Relaxed surfaces of Pr2TeO6 (P212121)

Miller indices refer to the conventional cell with roughly a = 5.5 Å, b = 9.4 Å, c = 10.3 Å. A slab's termination, or an adsorbate's site, needn't be the most stable one. Unless it was free, the lattice is the bulk crystal's, which may come from another functional.

A (010) slab with H added as an adsorbate (1 H, 24 O, 8 Pr and 4 Te atoms, net moment 1 μB), relaxed in r2SCAN with the first 20 atoms held:
37
Lattice="5.4876 0 0 0 10.2909 0 0 0 24.3618" pbc="T T F"
Pr 2.619 8.879 6.848
O 3.446 2.583 7.127
O 0.433 5.409 7.107
O 3.732 6.899 7.302
O 1.554 0.529 7.612
Pr 2.577 4.655 7.668
O 4.069 10.259 7.814
O 0.83 8.065 7.92
Te 2.979 1.447 8.546
Te 5.269 6.539 8.468
O 1.894 2.915 9.179
O 4.167 5.185 9.362
Pr 0.164 9.901 9.534
O 1.237 5.821 9.585
O 4.484 1.842 9.717
O 4.547 7.741 9.762
O 2.43 0.249 9.999
Pr 0.213 3.691 10.619
Pr 2.957 6.6 11.243
O 5.174 10.042 11.863
O 1.702 8.408 12.097
Pr 2.867 0.397 12.332
O 4.069 4.583 12.26
O 1.159 2.25 12.413
O 1.387 5.151 12.427
O 4.654 7.375 12.765
Te 0.218 8.85 13.255
Te 2.513 3.82 13.461
O 3.464 2.12 13.99
O 1.457 10.066 14.083
Pr 5.308 5.572 14.193
O 4.345 9.684 14.25
Pr 0.13 1.597 14.458
O 1.012 3.663 14.811
O 3.199 5.014 14.766
O 0.85 7.655 14.773
H 1.691 8.026 15.067

A (010) slab with H added as an adsorbate (1 H, 24 O, 8 Pr and 4 Te atoms, net moment 0.7 μB), relaxed in r2SCAN with the first 20 atoms held:
37
Lattice="5.4876 0 0 0 10.2909 0 0 0 24.3618" pbc="T T F"
Pr 2.619 8.879 6.848
O 3.446 2.583 7.127
O 0.433 5.409 7.107
O 3.732 6.899 7.302
O 1.554 0.529 7.612
Pr 2.577 4.655 7.668
O 4.069 10.259 7.814
O 0.83 8.065 7.92
Te 2.979 1.447 8.546
Te 5.269 6.539 8.468
O 1.894 2.915 9.179
O 4.167 5.185 9.362
Pr 0.164 9.901 9.534
O 1.237 5.821 9.585
O 4.484 1.842 9.717
O 4.547 7.741 9.762
O 2.43 0.249 9.999
Pr 0.213 3.691 10.619
Pr 2.957 6.6 11.243
O 5.174 10.042 11.863
O 1.786 2.699 12.119
O 3.947 4.614 12.297
Pr 2.862 0.616 12.351
O 1.365 5.254 12.534
O 1.879 8.485 12.482
O 4.51 7.523 12.806
H 2.408 8.276 13.278
Te 2.48 3.913 13.441
Te 0.045 9.032 13.485
O 3.546 2.4 13.966
O 1.195 0.214 14.063
Pr 5.283 5.756 14.279
O 4.107 9.964 14.306
O 0.935 3.551 14.585
O 3.114 5.091 14.77
O 0.597 7.881 14.856
Pr 5.293 1.626 15.187

A (010) slab (24 O, 8 Pr and 4 Te atoms), relaxed in r2SCAN with the first 20 atoms held:
36
Lattice="5.4876 0 0 0 10.2909 0 0 0 24.3618" pbc="T T F"
Pr 2.619 8.879 6.848
O 3.446 2.583 7.127
O 0.433 5.409 7.107
O 3.732 6.899 7.302
O 1.554 0.529 7.612
Pr 2.577 4.655 7.668
O 4.069 10.259 7.814
O 0.83 8.065 7.92
Te 2.979 1.447 8.546
Te 5.269 6.539 8.468
O 1.894 2.915 9.179
O 4.167 5.185 9.362
Pr 0.164 9.901 9.534
O 1.237 5.821 9.585
O 4.484 1.842 9.717
O 4.547 7.741 9.762
O 2.43 0.249 9.999
Pr 0.213 3.691 10.619
Pr 2.957 6.6 11.243
O 5.174 10.042 11.863
O 1.803 2.55 12.1
O 1.74 8.449 12.145
Pr 2.907 0.39 12.329
O 3.981 4.469 12.278
O 1.422 5.105 12.5
O 4.638 7.376 12.683
Te 0.235 8.843 13.316
Te 2.524 3.751 13.394
O 3.573 2.226 13.944
O 1.325 0.031 14.049
Pr 5.321 5.636 14.195
O 4.298 9.761 14.249
O 0.988 3.391 14.561
O 0.702 7.707 14.734
O 3.176 4.882 14.755
Pr 5.362 1.411 15.015

A (010) slab (24 O, 8 Pr and 4 Te atoms), relaxed in HSE06+D4 with the first 20 atoms held:
36
Lattice="5.4876 0 0 0 10.2909 0 0 0 24.3618" pbc="T T F"
Pr 2.619 8.879 6.848
O 3.446 2.583 7.127
O 0.433 5.409 7.107
O 3.732 6.899 7.302
O 1.554 0.529 7.612
Pr 2.577 4.655 7.668
O 4.069 10.259 7.814
O 0.83 8.065 7.92
Te 2.979 1.447 8.546
Te 5.269 6.539 8.468
O 1.894 2.915 9.179
O 4.167 5.185 9.362
Pr 0.164 9.901 9.534
O 1.237 5.821 9.585
O 4.484 1.842 9.717
O 4.547 7.741 9.762
O 2.43 0.249 9.999
Pr 0.213 3.691 10.619
Pr 2.957 6.6 11.243
O 5.174 10.042 11.863
O 1.806 2.544 12.08
O 1.733 8.445 12.121
O 3.981 4.465 12.247
Pr 2.911 0.379 12.309
O 1.437 5.092 12.473
O 4.642 7.377 12.661
Te 0.239 8.837 13.289
Te 2.536 3.742 13.356
O 3.588 2.225 13.887
O 1.33 0.014 14.012
Pr 5.327 5.631 14.142
O 4.315 9.755 14.223
O 1.006 3.394 14.515
O 3.2 4.86 14.707
O 0.706 7.694 14.688
Pr 5.378 1.413 14.94

A (010) slab with H added as an adsorbate (1 H, 24 O, 8 Pr and 4 Te atoms, net moment 1 μB), relaxed in HSE06+D4 with the first 20 atoms held:
37
Lattice="5.4876 0 0 0 10.2909 0 0 0 24.3618" pbc="T T F"
Pr 2.619 8.879 6.848
O 3.446 2.583 7.127
O 0.433 5.409 7.107
O 3.732 6.899 7.302
O 1.554 0.529 7.612
Pr 2.577 4.655 7.668
O 4.069 10.259 7.814
O 0.83 8.065 7.92
Te 2.979 1.447 8.546
Te 5.269 6.539 8.468
O 1.894 2.915 9.179
O 4.167 5.185 9.362
Pr 0.164 9.901 9.534
O 1.237 5.821 9.585
O 4.484 1.842 9.717
O 4.547 7.741 9.762
O 2.43 0.249 9.999
Pr 0.213 3.691 10.619
Pr 2.957 6.6 11.243
O 5.174 10.042 11.863
O 1.693 8.401 12.079
O 4.072 4.581 12.234
Pr 2.87 0.379 12.311
O 1.187 2.248 12.377
O 1.4 5.138 12.399
O 4.656 7.375 12.748
Te 0.221 8.842 13.233
Te 2.523 3.807 13.414
O 3.485 2.122 13.914
O 1.455 10.057 14.05
Pr 5.315 5.559 14.141
O 4.361 9.676 14.228
Pr 0.135 1.593 14.388
O 1.023 3.65 14.746
O 3.218 4.981 14.718
O 0.851 7.641 14.727
H 1.68 8.013 15.043
